Relaxed structures from a DFT study of a Si dangling bond (backed by three O) near the interface of nitrided SiO2 on Si(001)

They can include metastable forms and reference structures, such as a clean host or a free molecule. Learned potentials proposed many of the starting structures, and made any amorphous part.

A periodic cell (H4N9O79Si169, charge -1), relaxed in HSE06:
261
Lattice="12.1738 0 0 0 12.1738 0 0.1774 0.0424 29.7856" pbc="T T T"
O 0.731 5.751 0.162
O 4.884 9.835 0.19
Si 10.699 11.732 0.33
Si 1.607 0.295 0.366
O 7.212 2.592 0.35
Si 8.761 3.048 0.569
Si 4.014 5.373 0.572
Si 10.768 7.893 0.601
Si 6.378 10.367 0.616
Si 5.778 1.912 0.678
O 1.279 3.403 0.674
Si 8.489 6.983 0.716
Si 3.431 9.271 0.715
Si 0.064 6.345 1.572
Si 9.791 1.258 1.745
Si 1.407 2.198 1.768
Si 10.933 9.884 1.821
Si 4.852 3.661 1.919
Si 8.613 4.965 1.899
Si 3.752 7.287 1.886
Si 7.356 8.635 1.901
Si 6.1 0.033 2.013
Si 2.417 10.928 1.956
Si 11.637 1.837 3.116
Si 10.556 5.443 3.103
Si 1.834 6.757 3.133
Si 8.024 0.614 3.224
Si 6.737 4.324 3.206
Si 5.561 7.915 3.243
Si 0.595 10.301 3.246
Si 3.077 2.965 3.265
Si 9.161 9.284 3.252
Si 4.232 11.636 3.301
Si 0.035 0.02 4.537
Si 7.377 2.473 4.539
Si 11.053 3.649 4.531
Si 2.427 4.883 4.492
Si 9.853 7.328 4.452
Si 6.146 6.105 4.606
Si 1.247 8.507 4.593
Si 4.895 9.756 4.569
Si 3.698 1.238 4.697
Si 8.572 11.025 4.667
Si 9.204 3.079 5.896
Si 0.66 4.276 5.919
Si 4.267 5.487 5.885
Si 8.024 6.722 5.874
Si 11.598 7.917 5.924
Si 3.085 9.131 5.93
Si 6.716 10.377 5.944
Si 1.833 0.617 5.961
Si 5.573 1.857 5.953
Si 10.426 11.608 5.963
Si 6.137 0.02 7.311
Si 9.803 1.265 7.287
Si 1.259 2.467 7.297
Si 4.913 3.688 7.278
Si 8.598 4.907 7.266
Si 0.043 6.1 7.282
Si 3.689 7.299 7.28
Si 7.37 8.531 7.258
Si 11.016 9.75 7.291
Si 2.47 10.953 7.29
Si 7.982 0.625 8.637
Si 3.091 3.068 8.648
Si 6.749 4.311 8.623
Si 10.405 5.513 8.65
Si 5.534 7.911 8.62
Si 9.178 9.147 8.638
Si 4.297 11.577 8.643
Si 11.615 1.867 8.658
Si 1.868 6.704 8.651
Si 0.667 10.333 8.659
Si 3.682 1.229 9.989
Si 7.366 2.466 9.96
Si 11.027 3.703 10.005
Si 2.504 4.899 10.026
Si 6.147 6.119 10.022
Si 9.783 7.332 10.02
Si 1.258 8.51 10.036
Si 4.899 9.732 9.986
Si 8.574 10.967 9.997
Si 0.059 12.184 9.977
Si 5.528 1.851 11.294
Si 9.189 3.094 11.32
Si 6.728 10.342 11.328
Si 10.422 11.565 11.33
Si 1.869 0.601 11.36
Si 0.679 4.285 11.38
Si 4.323 5.539 11.405
Si 7.968 6.718 11.397
Si 11.596 7.928 11.403
Si 3.083 9.123 11.389
Si 9.838 1.257 12.611
Si 6.079 12.18 12.629
Si 1.308 2.439 12.708
Si 4.986 3.672 12.676
Si 8.585 4.871 12.744
Si 7.337 8.552 12.742
Si 2.42 10.936 12.743
Si 12.213 6.092 12.754
Si 3.707 7.356 12.826
Si 10.995 9.774 12.755
Si 7.961 0.657 13.841
Si 11.645 1.81 14.032
Si 3.187 3.047 14.009
Si 4.268 11.552 14.031
Si 6.769 4.249 14.11
Si 10.412 5.418 14.126
Si 1.822 6.735 14.142
Si 9.158 9.178 14.092
Si 5.565 7.977 14.193
Si 0.61 10.35 14.187
Si 7.411 2.352 15.347
Si 8.532 11.131 15.292
Si 3.752 1.218 15.374
Si 2.521 4.837 15.35
Si 9.787 7.293 15.377
Si 12.183 0.047 15.518
Si 11.039 3.558 15.48
Si 6.166 6.051 15.492
Si 4.956 9.88 15.547
Si 1.17 8.523 15.597
Si 5.758 1.27 16.603
Si 1.859 0.907 16.736
Si 9.364 2.398 16.666
Si 0.88 3.861 16.693
Si 4.164 5.823 16.71
Si 7.928 6.977 16.73
Si 6.625 11.215 16.678
Si 10.115 12.168 16.689
Si 3.178 8.895 16.806
Si 11.369 8.085 16.89
H 10.794 9.46 16.905
O 3.699 7.36 16.993
O 7.239 8.489 17.003
O 1.388 2.398 17.259
O 0.733 4.889 17.94
H 5.582 1.834 17.967
O 2.312 12.141 18.001
O 9.022 3.204 18.09
O 4.217 5.17 18.202
N 9.962 11.336 18.228
N 7.188 10.803 18.332
N 3 9.486 18.445
O 0.409 10.462 18.4
Si 7.034 9.101 18.51
Si 1.944 10.791 18.833
Si 8.402 6.684 19.03
O 5.554 8.749 19.008
Si 8.476 11.666 19.083
Si 11.184 10.562 19.221
O 8.192 1.094 19.254
Si 11.17 7.476 19.255
O 8.117 8.275 19.399
Si 8.381 2.694 19.497
Si 0.832 5.228 19.518
O 7.14 5.825 19.529
Si 4.068 8.741 19.611
Si 3.809 5.589 19.723
N 9.943 6.2 19.663
O 0.415 6.791 19.697
O 6.907 3.284 19.867
O 3.718 7.192 19.928
O 2.334 4.989 20.057
N 10.933 9.014 20.055
O 11.874 4.337 20.249
O 1.981 11.039 20.425
O 11.322 11.704 20.379
Si 6.55 4.724 20.549
O 8.753 11.151 20.59
Si 10.365 4.791 20.694
O 4.946 4.912 20.652
N 9.392 3.296 20.779
O 4.042 9.617 20.973
Si 10.073 11.664 21.419
Si 2.926 10.577 21.659
Si 10.682 8.994 21.827
O 7.335 4.978 21.931
O 9.802 0.899 22.055
O 10.518 5.314 22.23
Si 9.309 2.401 22.302
O 9.429 8.155 22.304
O 3.499 11.941 22.303
O 10.474 10.504 22.422
O 12.074 8.522 22.526
O 2.189 9.717 22.791
O 7.853 2.25 23.03
O 5.853 0.534 23.091
O 10.409 2.991 23.308
Si 7.069 5.699 23.373
Si 11.009 4.471 23.528
O 5.468 5.487 23.462
O 7.412 7.245 23.486
Si 4.321 0.327 23.565
O 0.445 4.427 23.599
Si 0.923 9.139 23.605
Si 6.995 1.252 23.997
O 2.914 5.249 23.991
Si 8.867 8.063 23.952
O 3.848 1.774 24.16
O 8.318 9.695 24.249
O 7.814 4.801 24.518
O 0.363 10.336 24.523
O 7.92 0.127 24.623
Si 4.393 5.436 24.622
O 1.345 7.947 24.61
Si 1.591 4.651 24.703
O 4.172 11.412 24.752
O 10.413 4.985 24.926
Si 8.693 10.972 25.127
O 10.254 11.451 25.098
O 6.175 1.989 25.231
Si 4.622 2.476 25.433
O 4.639 4.094 25.502
O 4.547 6.797 25.482
O 1.889 3.309 25.55
Si 8.984 4.677 25.627
Si 11.629 10.914 25.713
O 1.131 5.664 25.845
O 5.363 9.401 25.907
Si 0.865 7.224 25.972
Si 4.365 10.66 26.15
O 9.034 3.176 26.267
O 11.485 7.346 26.334
Si 5.277 7.867 26.453
O 0.307 12.044 26.498
O 2.985 10.014 26.718
O 8.347 10.774 26.711
O 6.737 7.368 26.842
N 3.774 2.059 26.903
O 8.731 5.66 26.865
O 11.277 9.837 26.856
Si 2.286 2.936 27.072
O 1.698 7.788 27.225
Si 10.809 8.391 27.343
O 4.84 11.758 27.265
O 9.214 8.213 27.409
O 10.802 1.539 27.498
Si 8.153 7.008 27.497
Si 9.387 2.295 27.579
H 7.278 1.344 27.706
O 1.162 2.003 27.718
O 4.291 7.948 27.744
Si 2.872 8.737 27.717
Si 12.227 0.851 27.754
N 8.238 1.066 27.856
Si 4.204 0.862 28.051
O 2.318 4.229 28.077
Si 8.448 11.563 28.107
O 11.385 8.166 28.835
O 9.523 3.321 28.853
O 9.871 11.356 28.892
O 2.949 0.436 28.99
O 5.332 1.494 29.026
O 7.916 6.736 29.074
O 7.321 10.881 29.057
H 5.099 5.62 29.201
O 2.584 9.182 29.233
N 0.207 0.124 29.35
Si 2.072 4.686 29.625

A periodic cell (H9N18O158Si338, charge +1), relaxed in HSE06:
523
Lattice="12.1738 12.1738 0 -12.1738 12.1738 0 0.1774 0.0424 29.7856" pbc="T T T"
O 0.74 17.928 0.145
O 0.737 5.75 0.163
O -7.299 9.831 0.177
O 4.87 9.836 0.189
Si -1.469 11.723 0.349
O -4.956 14.76 0.327
O 7.222 14.759 0.331
Si 10.706 11.74 0.359
Si -10.555 12.476 0.385
Si 1.618 12.467 0.388
Si 4.023 5.376 0.58
Si -1.408 7.879 0.624
Si -5.807 10.359 0.624
Si 6.36 10.363 0.637
Si -3.409 15.216 0.571
Si 8.767 15.222 0.584
Si 4.024 17.551 0.577
Si -1.42 20.045 0.584
O 1.291 3.393 0.657
Si -8.748 9.276 0.73
Si 3.421 9.276 0.74
Si -6.391 14.086 0.68
Si 5.784 14.09 0.683
O 1.281 15.577 0.671
Si -3.681 19.178 0.749
Si -3.677 6.988 0.758
Si 0.071 6.335 1.582
Si 0.068 18.514 1.56
Si -2.379 13.431 1.749
Si 1.412 2.207 1.776
Si -1.231 9.878 1.827
Si 9.795 13.438 1.763
Si 1.41 14.377 1.775
Si -1.222 22.045 1.8
Si -3.561 4.959 1.915
Si 3.752 7.288 1.896
Si -4.825 8.64 1.919
Si 7.347 8.643 1.925
Si -7.318 15.834 1.92
Si 4.857 15.837 1.922
Si -3.569 17.136 1.891
Si 3.752 19.464 1.89
Si -9.746 10.936 1.97
Si 2.422 10.935 1.98
Si -6.07 12.206 2.013
Si 6.102 12.212 2.021
Si -0.529 1.843 3.125
Si -1.612 5.439 3.111
Si 1.836 6.756 3.143
Si -0.533 14.012 3.12
Si -1.619 17.618 3.091
Si 1.832 18.931 3.13
Si 9.176 9.285 3.247
Si -4.146 12.787 3.227
Si 8.027 12.788 3.234
Si -5.435 16.496 3.21
Si 6.738 16.494 3.218
Si 0.6 22.473 3.245
Si -6.619 7.915 3.255
Si 5.555 7.915 3.26
Si -3.009 9.285 3.258
Si 0.597 10.302 3.26
Si -7.932 11.641 3.311
Si 4.239 11.641 3.316
Si -9.091 15.143 3.27
Si 3.082 15.14 3.268
Si -2.316 19.501 4.449
Si 0.038 0.019 4.538
Si -1.116 3.65 4.542
Si 2.432 4.884 4.499
Si -2.318 7.328 4.457
Si 0.036 12.197 4.544
Si -4.793 14.646 4.541
Si 7.379 14.646 4.549
Si -1.119 15.827 4.527
Si 2.428 17.059 4.491
Si -6.027 6.105 4.613
Si 1.251 8.507 4.601
Si -7.276 9.758 4.577
Si 4.898 9.758 4.581
Si -6.025 18.276 4.613
Si 1.251 20.68 4.593
Si -3.596 11.027 4.671
Si 8.585 11.023 4.668
Si -8.471 13.417 4.702
Si 3.701 13.418 4.705
Si -2.966 3.079 5.903
Si 0.666 4.277 5.926
Si 4.271 5.487 5.892
Si -4.147 6.722 5.878
Si -0.574 7.918 5.93
Si -9.087 9.132 5.933
Si 3.087 9.133 5.938
Si -5.452 10.378 5.947
Si 6.727 10.376 5.946
Si -2.966 15.254 5.895
Si 0.662 16.452 5.917
Si 4.267 17.662 5.888
Si -4.144 18.896 5.874
Si -0.573 20.092 5.924
Si -1.745 11.61 5.97
Si 10.433 11.61 5.968
Si -10.336 12.79 5.962
Si 1.837 12.793 5.965
Si -6.597 14.033 5.957
Si 5.575 14.032 5.962
Si 1.263 2.465 7.299
Si -3.573 4.908 7.27
Si 0.047 6.101 7.285
Si 3.693 7.3 7.284
Si -4.799 8.533 7.261
Si 7.376 8.531 7.259
Si -1.155 9.751 7.294
Si -9.7 10.954 7.291
Si 2.473 10.955 7.294
Si -6.032 12.196 7.313
Si 6.144 12.193 7.312
Si -2.368 13.443 7.29
Si 9.807 13.44 7.292
Si 1.261 14.644 7.297
Si -7.256 15.862 7.282
Si 4.915 15.864 7.281
Si -3.571 17.081 7.266
Si 0.047 18.275 7.28
Si 3.692 19.475 7.282
Si -1.153 21.924 7.291
Si 3.096 3.067 8.649
Si -6.636 7.913 8.62
Si 5.539 7.913 8.621
Si -2.991 9.148 8.64
Si 9.184 9.148 8.638
Si -7.873 11.578 8.643
Si 4.302 11.577 8.644
Si -4.188 12.802 8.639
Si 7.986 12.8 8.64
Si 3.094 15.243 8.649
Si -5.42 16.487 8.623
Si 6.751 16.487 8.625
Si -1.764 17.687 8.649
Si -0.554 1.868 8.661
Si -1.765 5.513 8.652
Si 1.871 6.706 8.653
Si 0.67 10.336 8.662
Si -0.555 14.043 8.659
Si 1.87 18.879 8.651
Si 0.671 22.509 8.66
Si -1.143 3.703 10.006
Si 2.507 4.899 10.025
Si -6.024 6.122 10.021
Si 6.151 6.121 10.02
Si -2.386 7.333 10.02
Si 1.262 8.512 10.037
Si -7.271 9.734 9.986
Si 4.903 9.733 9.986
Si -3.595 10.969 9.997
Si 8.579 10.967 9.996
Si -12.11 12.185 9.978
Si 0.063 12.187 9.978
Si -8.488 13.404 9.989
Si 3.686 13.404 9.988
Si -4.805 14.642 9.961
Si 7.368 14.641 9.96
Si -1.143 15.878 10.005
Si 2.507 17.074 10.025
Si -2.385 19.506 10.018
Si 1.262 20.686 10.034
Si -2.982 3.094 11.318
Si -5.441 10.345 11.327
Si 6.732 10.344 11.327
Si -1.748 11.567 11.33
Si 10.425 11.567 11.328
Si -6.643 14.026 11.294
Si 5.531 14.026 11.295
Si -2.98 15.268 11.318
Si 0.683 4.285 11.379
Si 4.327 5.54 11.401
Si -4.201 6.72 11.396
Si -0.573 7.93 11.403
Si 3.087 9.125 11.389
Si -10.301 12.777 11.361
Si 1.873 12.777 11.36
Si 0.683 16.459 11.379
Si 4.327 17.714 11.403
Si -4.2 18.893 11.394
Si -0.573 20.103 11.4
Si 3.087 21.299 11.388
Si -6.089 12.182 12.628
Si 6.084 12.181 12.628
Si -2.333 13.432 12.611
Si 9.84 13.432 12.61
Si 1.314 2.442 12.708
Si -3.586 4.872 12.74
Si -4.832 8.554 12.738
Si 7.341 8.552 12.736
Si -9.747 10.938 12.74
Si 2.425 10.938 12.741
Si 1.313 14.616 12.708
Si -7.187 15.848 12.672
Si 4.987 15.848 12.674
Si -3.585 17.046 12.739
Si 0.044 18.267 12.749
Si 0.044 6.092 12.751
Si 3.71 7.356 12.82
Si -1.173 9.777 12.754
Si 3.712 19.532 12.821
Si -1.173 21.949 12.75
Si -4.209 12.833 13.843
Si 7.965 12.832 13.842
Si -0.527 1.814 14.027
Si -7.9 11.555 14.029
Si 4.272 11.556 14.028
Si -0.526 13.986 14.029
Si -8.983 15.228 14.011
Si 3.191 15.226 14.01
Si -1.758 5.418 14.12
Si 1.827 6.734 14.139
Si -3.011 9.183 14.088
Si 9.162 9.183 14.085
Si -5.4 16.42 14.103
Si 6.773 16.423 14.105
Si -1.756 17.589 14.119
Si 1.828 18.907 14.136
Si -6.603 7.979 14.187
Si 5.568 7.977 14.185
Si 0.614 10.354 14.186
Si 0.613 22.528 14.181
Si -3.639 11.131 15.293
Si 8.535 11.129 15.293
Si -4.761 14.528 15.348
Si 7.411 14.528 15.346
Si 2.522 4.841 15.358
Si -2.385 7.293 15.368
Si -8.413 13.397 15.369
Si 3.757 13.396 15.371
Si 2.525 17.014 15.355
Si -2.386 19.466 15.365
Si -1.131 3.563 15.476
Si -7.207 9.881 15.54
Si 4.96 9.878 15.537
Si 0.015 12.225 15.517
Si 12.189 12.225 15.512
Si -1.13 15.735 15.477
Si -6.013 18.218 15.48
Si 6.167 18.224 15.485
Si 1.181 8.524 15.591
Si 1.187 20.701 15.585
Si -6.413 13.445 16.606
Si 5.76 13.444 16.603
Si 0.878 3.86 16.695
Si 4.169 5.824 16.713
Si -4.244 6.978 16.715
Si -5.544 11.217 16.679
Si 6.625 11.215 16.669
Si -2.056 12.178 16.68
Si 10.118 12.18 16.677
Si -10.308 13.09 16.722
Si 1.865 13.089 16.729
Si -2.807 14.579 16.66
Si 9.365 14.579 16.656
Si 0.881 16.034 16.691
Si 4.171 17.999 16.708
Si -4.249 19.146 16.705
Si 3.189 8.891 16.796
Si 3.194 21.068 16.795
Si -0.8 8.082 16.875
H -1.383 9.453 16.932
Si -0.796 20.258 16.866
O 3.715 7.361 17.019
O -4.928 8.489 17.008
O 7.239 8.478 17.017
O 3.709 19.535 17.012
H -1.382 21.626 16.951
O 1.39 2.399 17.262
O 1.392 14.575 17.264
O 0.718 4.873 17.959
O -9.85 12.148 17.988
O 2.325 12.149 17.997
H -6.589 14.006 17.972
H 5.59 13.997 17.973
O 0.719 17.052 17.954
O -3.148 15.384 18.099
O 9.025 15.371 18.096
O 4.238 5.173 18.213
N -2.204 11.35 18.233
N 9.973 11.357 18.243
O 4.231 17.347 18.206
N -4.978 10.803 18.343
N 7.195 10.798 18.336
N -9.159 9.49 18.44
N 3.017 9.491 18.441
O 0.421 10.464 18.38
O 0.424 22.638 18.394
Si -5.129 9.101 18.511
Si 7.04 9.098 18.512
Si -10.207 10.799 18.81
Si 1.957 10.796 18.812
Si -3.761 6.683 19.009
O -6.601 8.741 19.029
Si -3.76 18.853 18.994
O 5.577 8.744 19.056
Si -3.692 11.668 19.083
Si 8.473 11.667 19.075
Si -0.986 7.466 19.228
Si -0.974 10.575 19.196
Si -0.98 19.62 19.208
Si -0.975 22.748 19.191
O -3.976 13.269 19.279
O 8.197 13.262 19.291
O -4.042 8.273 19.403
O 8.13 8.269 19.414
Si 0.836 5.221 19.528
O -5.015 5.828 19.541
Si -3.787 14.866 19.495
Si 8.381 14.866 19.495
Si 0.846 17.388 19.523
Si -8.097 8.739 19.603
Si 4.069 8.742 19.607
O -5.011 18.01 19.557
Si 3.806 5.595 19.721
N -2.223 6.201 19.664
O 0.424 6.788 19.707
Si 3.814 17.768 19.719
N -2.223 18.374 19.658
O 0.425 18.955 19.71
O 3.72 7.195 19.943
O -5.262 15.458 19.885
O 6.909 15.455 19.878
O 3.717 19.369 19.938
N -1.213 9.016 20.041
N -1.209 21.175 20.042
O 2.34 4.986 20.066
O 2.345 17.158 20.066
O -0.291 4.344 20.29
O -0.286 16.512 20.282
O 1.972 11.033 20.409
O -10.189 11.05 20.406
O -0.824 11.698 20.378
O 11.343 11.656 20.413
Si -5.633 16.898 20.528
Si 6.547 16.898 20.535
O 8.746 11.139 20.596
O -3.404 11.167 20.603
Si -1.808 4.796 20.693
O 4.949 4.927 20.669
Si -1.801 16.963 20.682
O 4.95 17.095 20.66
N -2.781 3.291 20.787
N -2.784 15.478 20.791
O -8.129 9.617 20.972
O 4.04 9.613 20.982
Si -2.074 11.68 21.408
Si 10.067 11.665 21.405
Si -9.236 10.598 21.628
Si 2.903 10.566 21.641
Si -1.448 9.021 21.777
Si -1.362 21.207 21.76
O -4.858 17.173 21.945
O 7.323 17.151 21.938
O -2.313 13.083 22.077
O 9.826 13.058 22.08
O -1.694 5.324 22.242
O -2.755 8.201 22.245
O -1.68 17.521 22.224
O 3.458 11.925 22.312
O -8.675 11.956 22.288
Si -2.857 14.571 22.302
Si 9.31 14.566 22.295
O -2.652 20.296 22.31
O -1.693 10.502 22.415
O 10.406 10.462 22.42
O -0.148 8.479 22.579
O -0.094 20.677 22.584
O 2.152 9.695 22.761
O 2.177 21.933 22.771
O -4.319 14.397 23.024
O 7.85 14.376 23.023
O -6.323 12.68 23.086
O 5.825 12.669 23.066
O -1.8 2.993 23.332
O -1.81 15.204 23.343
Si -5.136 5.639 23.383
Si -5.154 17.74 23.409
Si -1.203 4.476 23.535
O 5.435 5.615 23.483
O -4.727 7.196 23.546
Si -1.207 16.682 23.531
O 5.439 17.719 23.462
Si -3.671 20.518 23.47
O 0.403 4.432 23.63
Si 0.924 9.112 23.613
Si -7.859 12.489 23.561
Si 4.291 12.475 23.564
O -4.661 19.328 23.638
Si 0.985 21.31 23.627
Si -3.433 8.167 23.724
O 0.394 16.642 23.659
O 2.881 5.248 23.991
Si -5.183 13.396 23.986
Si 6.966 13.389 23.963
O 2.886 17.425 24.021
O -8.321 13.936 24.159
O 3.84 13.921 24.166
O -3.798 9.644 24.314
O 8.442 9.6 24.386
O -4.407 4.755 24.53
O 7.884 12.187 24.525
Si 4.34 5.446 24.642
O 1.383 7.921 24.601
O 0.36 10.291 24.55
O -4.256 12.245 24.58
O -4.437 16.9 24.565
Si 4.371 17.601 24.636
O 1.458 20.105 24.584
O 0.355 22.449 24.571
Si 1.562 4.647 24.719
H -2.502 7.543 24.657
O -8.015 11.389 24.738
O 4.178 11.374 24.745
Si 1.567 16.835 24.744
O -1.835 5.022 24.912
O -1.888 17.275 24.874
O -1.896 11.436 25.092
O 10.294 11.455 25.079
Si -3.449 10.987 25.166
Si 8.75 11.05 25.213
O -5.989 14.14 25.221
O 6.178 14.104 25.218
Si -7.547 14.635 25.431
Si 4.622 14.619 25.434
O -7.502 16.259 25.446
O 4.473 6.794 25.52
O 4.668 16.237 25.458
O 4.528 18.944 25.517
O 1.897 3.312 25.552
Si -3.231 4.632 25.643
O 1.878 15.492 25.571
Si -0.523 10.903 25.74
Si -3.225 16.783 25.656
Si -0.51 23.089 25.759
O 1.113 5.664 25.865
O -6.842 9.385 25.916
O 5.349 9.377 25.917
O 1.105 17.863 25.882
Si 0.888 19.434 25.943
Si 0.873 7.23 25.971
O -0.699 19.653 26.122
Si -7.829 10.66 26.153
Si 4.35 10.65 26.163
O -0.697 7.396 26.261
O -3.085 15.297 26.255
O 9.038 15.318 26.274
Si -6.939 7.859 26.487
Si 5.221 7.852 26.493
O -11.835 12.042 26.518
O 0.336 12.028 26.509
O -9.214 10.025 26.722
O 2.973 10.005 26.729
O -3.813 10.767 26.722
O 8.37 10.785 26.739
O -3.516 5.649 26.839
O 6.693 7.322 26.809
O -5.471 7.375 26.871
O -0.924 9.844 26.882
N -8.392 14.244 26.902
N 3.78 14.225 26.904
O -3.526 17.782 26.863
O -0.965 22.047 26.897
Si 2.291 2.945 27.082
Si 2.291 15.104 27.091
O -2.998 20.325 27.077
O 1.667 7.804 27.24
O -7.344 11.764 27.25
O 1.616 20.03 27.237
O -2.978 8.179 27.259
Si -1.382 8.382 27.336
O 4.838 11.752 27.258
Si -1.408 20.552 27.262
Si -4.049 7.001 27.512
O -1.364 13.666 27.497
O 10.791 13.67 27.478
Si -4.056 19.168 27.469
Si -2.768 14.43 27.604
Si 9.393 14.453 27.606
O 1.148 2.025 27.71
O 1.162 14.172 27.723
Si 2.829 20.939 27.741
Si 0.063 0.857 27.78
O 4.259 7.95 27.785
Si 2.84 8.748 27.753
Si 0.073 13.003 27.776
H -4.896 13.521 27.825
H 7.265 13.539 27.85
O 4.228 20.115 27.754
N -3.932 13.219 27.867
N 8.229 13.233 27.868
O 2.331 4.241 28.073
Si -3.723 11.546 28.139
Si -7.967 13.041 28.056
Si 4.21 13.03 28.063
O 2.333 16.401 28.08
Si 8.442 11.571 28.171
O -0.948 20.199 28.75
O -0.86 8.098 28.821
O -2.644 15.484 28.844
O -2.634 3.31 28.859
O -2.299 11.331 28.906
O 9.866 11.349 28.92
O -9.232 12.627 28.981
O 2.955 12.609 28.994
O -6.826 13.662 29.017
O 5.355 13.659 29.018
O -4.195 19.034 29.049
O -4.214 6.766 29.084
O -4.863 10.855 29.052
O 7.302 10.857 29.056
H 5.102 5.623 29.202
H 5.1 17.795 29.197
O 2.556 9.198 29.261
O 2.555 21.378 29.253
N 0.212 0.132 29.361
N 0.219 12.282 29.362
Si 2.083 4.69 29.631
Si 2.085 16.86 29.633
